Relaxed structures: Si0.3125Ge0.6875/Si0.8125Ge0.1875 on Si0.75Ge0.25(001)

Each layer is strained to the substrate's lattice, and an alloy is one quasirandom cell.

A superlattice of the two layers (Ge43Si53), relaxed in r2SCAN:
96
Lattice="7.7584 0 0 0 7.7584 0 0 0 33.2844" pbc="T T T"
Si 0.025 0.004 0.701
Si 0.013 3.874 0.679
Ge 3.867 3.88 0.667
Ge 3.852 7.756 0.679
Si 1.921 0.004 2.082
Ge 5.837 0.007 2.084
Ge 1.913 3.875 2.102
Ge 5.845 3.871 2.081
Ge 1.953 1.906 3.522
Ge 5.803 1.937 3.544
Ge 5.827 5.82 3.515
Ge 1.931 5.853 3.493
Si 3.873 1.935 4.934
Ge 3.87 5.822 4.934
Ge 0.003 1.909 4.976
Ge 0.009 5.851 4.957
Ge 3.874 0.028 6.355
Ge 3.868 3.85 6.35
Ge 0.008 3.889 6.372
Si 0.004 7.749 6.377
Ge 1.912 0.003 7.797
Ge 1.939 3.876 7.823
Ge 5.817 3.903 7.798
Ge 5.845 7.735 7.773
Si 1.903 1.934 9.2
Ge 5.859 1.93 9.207
Si 1.955 5.824 9.195
Si 5.803 5.83 9.2
Si 3.875 5.832 10.538
Si 0.031 1.935 10.613
Ge 3.85 1.929 10.56
Ge 0.004 5.823 10.592
Ge 3.879 3.911 11.945
Si 0.031 0.024 11.986
Si 0.003 3.854 11.962
Ge 3.846 7.727 11.981
Si 1.916 0.001 13.38
Ge 5.843 0.006 13.365
Ge 1.918 3.879 13.365
Ge 5.842 3.874 13.371
Ge 1.963 1.92 14.798
Ge 5.794 1.934 14.826
Ge 1.923 5.839 14.778
Ge 5.836 5.825 14.803
Ge 0.006 1.937 16.243
Si 3.871 1.936 16.231
Ge 3.87 5.823 16.217
Ge 0.01 5.823 16.254
Si 0.03 0.003 17.635
Si 3.849 0.021 17.593
Si 3.892 3.859 17.585
Si 7.745 3.878 17.625
Si 1.95 0.005 18.991
Ge 1.949 3.874 18.989
Si 5.809 3.896 18.952
Ge 5.809 7.741 18.962
Si 5.808 5.793 20.34
Si 1.946 1.916 20.37
Ge 5.813 1.968 20.365
Si 1.95 5.842 20.357
Si 0.024 1.94 21.721
Si 3.856 1.94 21.74
Si 3.886 5.817 21.705
Si 7.752 5.817 21.68
Si 0.003 3.889 23.044
Si 7.754 7.748 23.043
Si 3.877 3.888 23.067
Si 3.885 7.749 23.066
Si 1.931 3.909 24.39
Si 5.828 3.88 24.407
Si 1.931 7.729 24.39
Si 5.828 7.757 24.407
Ge 1.914 1.944 25.752
Si 5.844 1.936 25.753
Si 1.915 5.815 25.753
Si 5.843 5.822 25.752
Si 7.732 1.94 27.145
Si 0.002 5.819 27.118
Ge 3.877 5.818 27.125
Ge 3.908 1.94 27.157
Si 3.906 3.89 28.531
Si 7.731 3.888 28.474
Si 3.856 7.748 28.527
Si 0.022 7.751 28.472
Ge 1.923 3.881 29.868
Si 5.835 3.911 29.869
Ge 5.834 7.724 29.858
Si 1.923 7.756 29.868
Si 1.925 1.915 31.239
Si 1.923 5.842 31.245
Ge 5.833 1.959 31.251
Si 5.836 5.799 31.267
Si 0.03 1.934 32.633
Si 3.849 1.936 32.578
Si 0.009 5.823 32.63
Si 3.871 5.821 32.564
